Relaxed surfaces of PIn8Ga16N23 (Pm)

Miller indices refer to the conventional cell with roughly a = 7.9 Å, b = 10.0 Å, c = 7.9 Å, beta = 94.0°. A slab's termination, or an adsorbate's site, needn't be the most stable one. Unless it was free, the lattice is the bulk crystal's, which may come from another functional.

A (010) slab (32 Ga, 16 In, 46 N and 2 P atoms), relaxed in r2SCAN with the first 48 atoms held:
96
Lattice="7.8561 0 0 -0.5554 7.8588 0 0 0 32.703" pbc="T T F"
N 3.461 1.112 12.189
N 6.907 1.558 12.189
In 5.02 2.626 12.189
In 0.46 3.228 12.189
N 7.118 5.038 12.189
N 2.704 5.488 12.189
In 0.823 6.544 12.189
In 4.101 7.153 12.189
Ga 7.171 0.59 13.863
Ga 2.483 1.3 13.872
N 4.775 3.832 13.93
Ga 2.955 4.551 13.896
Ga 6.159 5.229 13.889
N 1.659 3.076 13.994
N 5.305 6.987 13.989
N 0.567 7.763 13.952
N 3.727 1.06 15.346
N 6.905 1.842 15.314
Ga 5.071 2.476 15.281
N 7.453 5.084 15.355
N 2.656 5.825 15.364
Ga 0.865 6.578 15.45
Ga 0.371 3.285 15.46
Ga 4.063 7.187 15.495
In 7.135 0.811 17.208
In 2.598 1.317 17.208
N 1.249 3.057 17.208
P 4.81 3.583 17.208
In 2.672 4.715 17.208
In 6.381 5.448 17.208
N 5.027 7.144 17.208
N 0.592 7.484 17.208
Ga 4.063 7.187 18.92
Ga 0.371 3.285 18.956
Ga 0.865 6.578 18.966
N 3.727 1.06 19.07
N 6.905 1.842 19.101
Ga 5.071 2.476 19.134
N 7.453 5.084 19.061
N 2.656 5.825 19.052
N 1.659 3.076 20.422
N 5.305 6.987 20.427
Ga 2.483 1.3 20.543
N 4.775 3.832 20.486
Ga 2.955 4.551 20.52
Ga 6.159 5.229 20.526
N 0.567 7.763 20.464
Ga 7.171 0.59 20.552
P 4.934 3.257 6.598
N 1.312 3.04 7.246
N 5.04 7.046 7.232
N 0.566 7.444 7.218
In 7.118 0.609 7.348
In 2.411 1.239 7.349
In 2.834 4.479 7.269
In 6.198 5.298 7.266
Ga 5.064 2.544 8.919
Ga 0.399 3.263 8.924
Ga 0.855 6.527 8.905
Ga 4.075 7.178 8.888
N 3.764 1.073 9.033
N 7.433 5.036 9.024
N 2.675 5.784 8.983
N 6.882 1.871 9.076
N 1.666 3.063 10.424
N 4.773 3.817 10.379
N 5.308 6.981 10.423
N 0.574 7.748 10.424
Ga 7.165 0.592 10.526
Ga 2.495 1.293 10.516
Ga 2.957 4.536 10.497
Ga 6.152 5.221 10.501
N 3.445 1.121 22.235
N 6.905 1.547 22.238
In 0.444 3.228 22.193
N 7.096 5.042 22.231
N 2.707 5.477 22.225
In 0.816 6.545 22.212
In 4.091 7.163 22.191
In 5.016 2.636 22.253
Ga 7.171 0.609 23.98
Ga 2.485 1.315 23.978
N 1.662 3.073 24.016
Ga 2.964 4.54 23.977
Ga 6.136 5.248 23.979
N 5.312 7.003 24.014
N 0.567 7.765 24.024
N 4.771 3.843 24.055
Ga 5.119 2.383 25.246
Ga 0.191 3.32 25.217
Ga 0.912 6.315 25.225
Ga 3.841 7.248 25.215
N 3.785 1.128 25.375
N 6.899 1.896 25.375
N 7.438 5.06 25.371
N 2.689 5.827 25.368

A (10-1) slab (32 Ga, 16 In, 46 N and 2 P atoms), relaxed in r2SCAN with the first 48 atoms held:
96
Lattice="10.0378 0 0 0 10.7266 0 0 0 24.095" pbc="T T F"
N 1.844 4.651 10.019
N 8.194 4.651 10.019
Ga 1.713 2.696 10.124
Ga 8.325 2.696 10.124
Ga 1.748 8.067 10.074
Ga 8.29 8.067 10.074
N 1.894 10.025 10.087
N 8.144 10.025 10.087
In 5.019 2.695 10.175
In 5.019 8.049 10.178
N 5.019 4.865 10.285
N 5.019 10.231 10.283
In 0 5.454 10.787
N 0 2.071 10.859
N 0 7.637 10.873
In 0 10.624 10.958
Ga 3.344 0.035 11.135
Ga 6.693 0.035 11.135
Ga 3.312 5.381 11.106
Ga 6.726 5.381 11.106
N 3.219 1.997 11.169
N 6.819 1.997 11.169
N 3.214 7.344 11.16
N 6.824 7.344 11.16
N 3.278 4.669 12.929
N 6.76 4.669 12.929
N 3.256 10.032 12.926
N 6.782 10.032 12.926
In 0 2.392 13.006
Ga 3.318 2.703 12.992
Ga 6.719 2.703 12.992
In 0 7.994 13.045
Ga 3.336 8.085 12.973
Ga 6.702 8.085 12.973
P 0 4.828 13.124
N 0 10.22 13.134
N 5.019 2.191 13.824
N 5.019 7.556 13.818
In 5.019 0.025 13.944
In 5.019 5.386 13.929
N 1.853 1.929 14.038
N 8.185 1.929 14.038
N 1.862 7.413 14.048
N 8.176 7.413 14.048
Ga 1.758 10.698 13.951
Ga 8.28 10.698 13.951
Ga 1.927 5.461 14.068
Ga 8.111 5.461 14.068
P 0 10.375 6.775
N 3.23 4.643 7.186
N 6.807 4.643 7.186
In 0 7.984 7.338
N 3.274 9.985 7.254
N 6.763 9.985 7.254
In 0 2.744 7.455
Ga 3.337 2.868 7.537
Ga 6.701 2.868 7.537
N 0 4.83 7.474
Ga 3.343 8.203 7.544
Ga 6.695 8.203 7.544
N 5.019 2.14 8.036
N 5.019 7.465 8.045
Ga 1.737 5.307 8.133
In 5.019 5.332 8.057
Ga 8.301 5.307 8.133
In 5.019 10.725 8.089
N 1.821 7.284 8.24
N 8.217 7.284 8.24
Ga 1.818 10.715 8.196
Ga 8.219 10.715 8.196
N 1.844 1.962 8.277
N 8.194 1.962 8.277
N 1.807 10.007 15.839
N 8.231 10.007 15.839
Ga 1.721 2.674 15.9
Ga 8.317 2.674 15.9
N 1.878 4.644 15.893
N 8.16 4.644 15.893
Ga 1.705 8.047 15.946
Ga 8.333 8.047 15.946
In 5.019 8.05 16.038
In 5.019 2.688 16.053
N 5.019 4.838 16.095
N 5.019 10.192 16.073
Ga 3.323 0.196 16.545
Ga 6.715 0.196 16.545
In 0 5.462 16.532
In 0 0.176 16.559
N 0 2.231 16.593
Ga 3.353 5.569 16.638
Ga 6.685 5.569 16.638
N 0 7.516 16.598
N 3.21 1.977 16.852
N 6.828 1.977 16.852
N 3.217 7.363 16.87
N 6.821 7.363 16.87

A (13-1) slab (64 Ga, 32 In, 92 N and 4 P atoms), relaxed in r2SCAN with the first 96 atoms held:
192
Lattice="10.7266 0 0 -5.3145 19.9728 0 0 0 24.3201" pbc="T T F"
N 3.276 1.088 10.115
N 8.436 1.076 10.122
In -0.107 1.15 10.079
Ga 5.298 17.318 10.063
N -1.897 17.381 10.111
N 3.346 17.369 10.108
Ga 0.061 17.505 10.149
In 5.45 1.003 10.165
N 3.382 7.419 10.152
N 8.729 7.414 10.162
Ga 5.345 7.516 10.21
In -0.006 10.908 10.212
In 5.355 10.896 10.219
N -2.177 11.005 10.156
N 3.189 10.999 10.159
Ga 0.029 4.275 10.296
Ga -0.035 7.507 10.253
Ga -0.002 14.207 10.269
Ga 5.345 14.166 10.255
N 3.313 4.243 10.435
N 8.797 4.247 10.422
N -1.965 14.21 10.381
N 3.382 14.199 10.381
Ga 5.265 4.258 10.501
N 6.082 15.8 10.983
N 0.728 15.884 10.992
N 0.694 5.914 11.076
N 6.058 5.922 11.097
Ga -2.688 15.885 11.102
Ga 2.651 2.585 11.226
Ga 8.006 2.645 11.232
Ga 2.642 5.913 11.169
Ga 8.023 5.888 11.163
In 2.678 9.175 11.219
In 8.032 9.178 11.218
Ga -2.705 12.581 11.187
N 0.711 12.648 11.214
Ga 2.676 12.573 11.211
N 6.074 12.662 11.232
Ga 2.684 15.86 11.158
In -2.36 19.205 11.194
In 2.766 19.171 11.214
N 0.696 2.741 11.287
N 0.495 9.085 11.272
N 5.861 9.083 11.273
P -4.795 19.103 11.254
N 0.539 19.094 11.259
N 6.049 2.707 11.365
N 8.729 2.443 13.045
N 3.17 6.029 13.049
Ga -0.082 12.342 12.955
N -2.034 12.392 13.001
N 3.45 12.405 13.004
Ga 5.408 12.529 13.042
N -2.258 16.073 13.015
In -0.074 16.147 12.972
N 3.309 16.085 13.008
N 3.35 2.438 13.054
Ga -0.034 2.54 13.103
Ga 5.313 2.531 13.145
In -0.025 5.92 13.112
In 5.341 5.932 13.105
N 8.536 6.023 13.052
Ga -0.035 9.19 13.148
In 5.483 15.999 13.058
Ga 5.345 9.231 13.161
Ga 0.061 19.272 13.189
N -1.997 9.223 13.274
N 3.382 9.234 13.274
N -1.897 19.243 13.315
N 3.346 19.24 13.328
Ga 5.298 19.255 13.394
N 0.702 10.824 13.876
N 6.075 10.908 13.884
N 0.678 0.946 13.99
N 6.041 0.938 13.969
Ga 2.659 10.909 13.995
Ga 2.644 0.912 14.056
Ga 7.989 0.937 14.062
In 2.652 4.202 14.11
In 8.025 4.199 14.112
Ga 2.642 7.605 14.079
Ga 8.023 7.597 14.104
N 0.694 7.686 14.125
N 6.058 7.672 14.107
Ga -2.696 10.884 14.051
P 0.552 14.127 14.146
In -2.614 14.195 14.107
In 2.987 14.229 14.087
Ga -2.688 17.642 14.125
Ga 2.684 17.581 14.119
N 0.482 4.107 14.166
N 5.842 4.109 14.165
N 5.886 14.118 14.151
N 0.728 17.738 14.18
N -4.645 17.704 14.257
N 3.27 2.364 7.239
In 4.899 6.222 7.246
N 8.857 2.43 7.317
N 2.802 6.061 7.32
N 8.91 6.084 7.275
N -1.954 12.417 7.343
N 3.399 12.418 7.339
In 5.233 15.874 7.341
N -2.184 15.974 7.266
N 3.177 15.983 7.257
Ga 5.076 2.283 7.372
In 0.263 5.997 7.397
Ga -0.071 2.479 7.533
In -0.136 15.896 7.455
N -1.976 9.23 7.575
N 3.451 9.229 7.595
Ga -0.168 12.476 7.637
Ga 5.185 12.472 7.629
N -1.928 19.168 7.585
N 3.454 19.203 7.589
Ga -0.174 9.276 7.726
Ga 5.265 9.28 7.729
Ga -0.121 19.171 7.681
Ga 5.26 19.202 7.713
N 6.089 0.826 8.026
N 0.748 0.859 8.072
Ga 8.062 0.908 8.118
N 0.749 10.889 8.114
N 6.12 10.905 8.135
Ga 2.683 0.835 8.198
P 5.927 4.202 8.159
In 8.38 4.287 8.189
Ga 8.147 7.549 8.222
Ga -2.651 10.878 8.193
Ga 2.708 10.879 8.19
Ga -2.642 17.544 8.246
Ga 2.726 17.57 8.218
In 2.753 4.117 8.297
N 6.098 7.675 8.315
N 0.554 14.084 8.348
N 5.905 14.082 8.324
In -2.665 14.166 8.251
In 2.705 14.177 8.254
N -4.616 17.585 8.256
N 0.77 17.632 8.3
N 0.59 4.064 8.384
Ga 2.636 7.706 8.359
N 0.728 7.804 8.471
N -1.943 7.447 15.939
N 3.395 7.438 15.916
N -2.104 11.05 15.942
N 3.185 11.062 15.909
N 3.19 1.042 15.987
N 8.564 1.048 15.986
Ga 0.033 7.536 16.004
Ga 5.374 7.466 15.995
In 0.061 11.001 16.015
In 5.361 10.99 16.007
N -1.924 17.43 15.969
N 3.422 17.423 15.975
In 5.343 0.948 16.092
In -0.009 0.992 16.127
Ga 5.373 4.227 16.118
Ga 0.015 4.262 16.135
Ga 0.044 17.517 16.078
Ga 5.389 17.521 16.115
N 3.411 4.246 16.193
N 8.782 4.242 16.2
Ga 5.428 14.279 16.161
N -1.948 14.248 16.294
N 3.47 14.259 16.25
Ga 0.002 14.277 16.452
Ga 2.529 5.884 16.591
Ga 7.909 5.885 16.592
Ga -2.822 15.889 16.645
Ga 2.487 2.662 16.7
Ga 7.844 2.66 16.698
N 0.722 5.921 16.712
N 6.104 5.865 16.671
Ga -2.859 12.634 16.695
Ga 2.511 12.674 16.684
Ga 2.546 15.869 16.654
In 2.551 9.206 16.832
N 6.104 15.917 16.8
In 2.551 19.177 16.838
In 8.091 9.217 16.937
N 0.749 15.95 16.914
In -2.813 19.173 16.853
N 0.707 2.742 17.025
N 6.057 2.7 16.993
N 0.474 9.136 16.95
N 6.085 12.712 16.951
N 0.503 19.101 17.034
N 0.745 12.669 17.129
N -4.865 19.117 17.053
P 5.719 9.106 17.644

A (11-1) slab (48 Ga, 24 In, 69 N and 3 P atoms), relaxed in r2SCAN with the first 48 atoms held:
144
Lattice="10.7266 0 0 -5.347 11.5709 0 0 0 27.9703" pbc="T T F"
N 0.696 5.25 12.163
N 6.049 5.172 12.198
N -4.669 11.109 12.242
N 0.694 11.091 12.228
Ga 2.651 5.312 12.319
Ga 8.006 5.306 12.259
Ga -2.703 11.112 12.317
Ga 2.642 11.137 12.309
Ga -0.034 3.435 12.375
Ga 5.313 3.393 12.385
Ga 0.029 9.281 12.372
N 3.35 3.484 12.477
N 8.729 3.494 12.471
N -1.929 9.32 12.496
N 3.313 9.324 12.508
Ga 5.265 9.369 12.558
In -0.107 6.467 13.747
N -2.29 6.424 13.821
N 3.276 6.431 13.809
N 3.156 0.602 13.885
N 8.517 0.606 13.879
In 5.45 6.382 13.895
In 5.322 0.543 13.988
In -0.039 0.55 13.976
Ga 2.644 2.492 14.009
Ga 7.989 2.486 13.983
N 0.678 2.558 13.974
N 6.041 2.579 13.982
Ga -2.72 8.338 13.997
Ga 2.651 8.283 14.023
N 0.696 8.449 13.998
N 6.049 8.458 14.082
Ga -0.114 3.164 15.635
N 3.418 3.243 15.646
N 8.661 3.23 15.649
Ga 5.376 3.368 15.617
In 8.08 5.344 15.706
In 2.955 5.364 15.671
N -1.997 9.07 15.669
N 3.35 9.07 15.68
Ga -0.034 9.182 15.67
Ga 5.313 9.195 15.712
In -2.702 11.124 15.715
In 2.652 11.126 15.712
P 0.519 5.305 15.774
N 5.854 5.3 15.783
N -4.884 11.072 15.806
N 0.482 11.071 15.807
N 6.114 8.132 7.143
N 6.079 2.34 7.23
N 0.713 2.44 7.236
N 0.712 8.132 7.218
N 3.396 0.621 7.542
N 8.779 0.623 7.548
Ga -0.132 0.859 7.648
Ga 2.504 2.24 7.594
Ga 7.873 2.236 7.596
N -1.972 6.398 7.558
N 3.445 6.404 7.563
Ga -0.151 6.555 7.635
Ga -2.83 8.041 7.598
Ga 2.503 7.991 7.568
Ga 5.219 0.762 7.65
Ga 5.27 6.564 7.669
In 5.265 9.407 8.607
N -2.098 9.308 8.835
N 3.118 9.304 8.833
In 5.325 3.418 8.896
In -0.031 3.489 8.943
N 3.172 3.48 8.894
N 8.538 3.483 8.896
In 0.056 9.275 8.886
Ga 2.655 5.347 8.953
N 6.066 5.405 8.976
Ga 8.026 5.353 8.981
N 0.708 5.487 8.973
Ga -2.683 11.153 8.979
Ga 2.656 11.181 8.984
N -4.644 11.339 8.987
N 0.705 11.298 9.036
Ga 0.026 6.25 10.647
N 3.344 0.354 10.686
N 8.72 0.357 10.681
Ga -0.043 0.486 10.695
Ga 5.307 0.493 10.708
In 2.647 2.413 10.743
In 8.018 2.414 10.741
Ga 5.261 6.034 10.66
N -1.934 6.101 10.663
N 3.309 6.078 10.663
In -2.431 8.214 10.714
In 2.748 8.2 10.729
P 5.851 8.211 10.714
N 0.47 2.386 10.793
N 5.833 2.374 10.793
N 0.513 8.175 10.794
N 0.669 2.327 17.195
N 6.024 2.409 17.214
N 6.036 8.224 17.227
Ga -0.064 0.54 17.35
Ga 5.303 0.592 17.344
Ga 2.638 2.45 17.252
Ga 7.982 2.436 17.302
Ga 5.373 6.399 17.34
Ga -2.74 8.274 17.297
N 0.668 8.294 17.27
Ga 2.638 8.255 17.309
N 3.347 0.628 17.433
N 8.7 0.619 17.444
N -2.062 6.457 17.483
Ga -0.108 6.541 17.53
N 3.414 6.459 17.465
N 3.125 3.545 18.82
N 8.544 3.54 18.84
In -0.011 3.537 18.907
N -2.196 9.327 18.88
N 3.142 9.332 18.893
In 5.305 3.512 18.971
Ga 2.655 5.435 18.985
Ga 8.008 5.409 19.023
N 6.057 5.526 18.963
In 5.302 9.276 19.012
In -0.036 9.352 19.047
Ga -2.713 11.2 18.988
Ga 2.656 11.221 19.027
N -4.665 11.277 18.968
N 0.693 11.376 19.017
N 0.69 5.57 19.061
Ga -0.16 0.745 20.325
Ga 5.18 6.512 20.356
Ga 5.161 0.71 20.453
Ga -0.185 6.546 20.455
N 3.342 0.435 20.563
N 8.772 0.45 20.578
In 2.523 2.36 20.559
N -1.985 6.207 20.615
N 3.384 6.196 20.591
In -2.844 8.107 20.565
In 2.531 8.098 20.585
In 8.07 2.413 20.65
N 0.445 2.464 20.718
N 5.825 8.206 20.786
N 0.472 8.254 20.818
P 5.725 2.718 21.407
